Relaxed surfaces of BiScSe3 (P21/m)

Miller indices refer to the conventional cell with roughly a = 6.8 Å, b = 4.0 Å, c = 10.9 Å, beta = 103.0°. A slab's termination, or an adsorbate's site, needn't be the most stable one. Unless it was free, the lattice is the bulk crystal's, which may come from another functional.

A (10-1) slab (6 Bi, 6 Sc and 18 Se atoms), relaxed in r2SCAN+rVV10:
30
Lattice="3.9747 0 0 0 11.3595 0 0 0 30.7654" pbc="T T F"
Se 2.981 8.006 7.31
Se 0.994 0.676 7.541
Sc 0.994 6.323 8.029
Se 2.981 4.509 8.162
Bi 0.994 9.611 9.123
Bi 2.981 1.647 9.251
Se 0.994 6.868 10.576
Se 2.981 10.619 10.847
Sc 2.981 5.059 10.857
Se 0.994 3.167 11.18
Se 2.981 5.223 13.521
Se 0.994 9.135 13.699
Sc 0.994 3.312 13.867
Se 2.981 1.573 14.24
Bi 0.994 6.77 15.389
Bi 2.981 10.15 15.376
Se 0.994 3.988 16.526
Sc 2.981 2.249 16.899
Se 2.981 7.786 17.066
Se 0.994 0.338 17.244
Se 2.981 2.395 19.586
Sc 0.994 0.502 19.908
Se 0.994 6.301 19.919
Se 2.981 10.052 20.19
Bi 0.994 3.914 21.514
Bi 2.981 7.309 21.643
Se 0.994 1.052 22.603
Sc 2.981 10.597 22.737
Se 2.981 4.886 23.224
Se 0.994 8.915 23.456

A (10-2) slab (6 Bi, 6 Sc and 18 Se atoms), relaxed in r2SCAN+rVV10:
30
Lattice="3.9747 0 0 0 15.4952 0 0 0 30.8385" pbc="T T F"
Se 0.994 1.892 7.272
Bi 2.981 1.865 9.071
Se 2.981 4.612 9.523
Se 2.981 8.104 10.018
Sc 0.994 6.332 10.124
Se 0.994 2.292 11.785
Se 0.994 11.776 11.761
Sc 2.981 4.048 12.299
Bi 0.994 8.935 12.357
Se 0.994 5.885 12.674
Bi 2.981 12.041 13.715
Se 2.981 15.07 13.874
Sc 0.994 1.311 14.269
Se 2.981 9.212 14.313
Se 2.981 3.203 14.802
Se 0.994 12.66 16.037
Se 0.994 6.651 16.526
Sc 2.981 14.552 16.57
Se 0.994 0.794 16.964
Bi 0.994 3.823 17.124
Se 2.981 9.979 18.165
Bi 2.981 6.928 18.482
Sc 0.994 11.816 18.539
Se 2.981 4.088 19.077
Se 2.981 13.572 19.053
Sc 2.981 9.532 20.714
Se 0.994 7.759 20.821
Se 0.994 11.252 21.315
Bi 0.994 13.999 21.767
Se 2.981 13.972 23.567

A (001) slab (4 Bi, 4 Sc and 12 Se atoms), relaxed in r2SCAN+rVV10:
20
Lattice="3.9747 0 0 0 6.7229 0 0 0 35.6934" pbc="T T F"
Se 2.981 4.425 7.635
Bi 0.994 3.207 8.966
Se 0.994 4.942 11.127
Se 2.981 1.682 11.266
Sc 2.981 6.072 12.555
Sc 0.994 2.735 12.812
Se 0.994 0.393 14.126
Se 2.981 3.875 14.23
Bi 2.981 5.977 16.314
Se 2.981 1.817 17.756
Se 0.994 4.906 17.938
Bi 0.994 0.746 19.379
Se 0.994 2.848 21.464
Se 2.981 6.33 21.568
Sc 2.981 3.988 22.882
Sc 0.994 0.651 23.139
Se 0.994 5.041 24.427
Se 2.981 1.781 24.566
Bi 2.981 3.516 26.728
Se 0.994 2.298 28.058
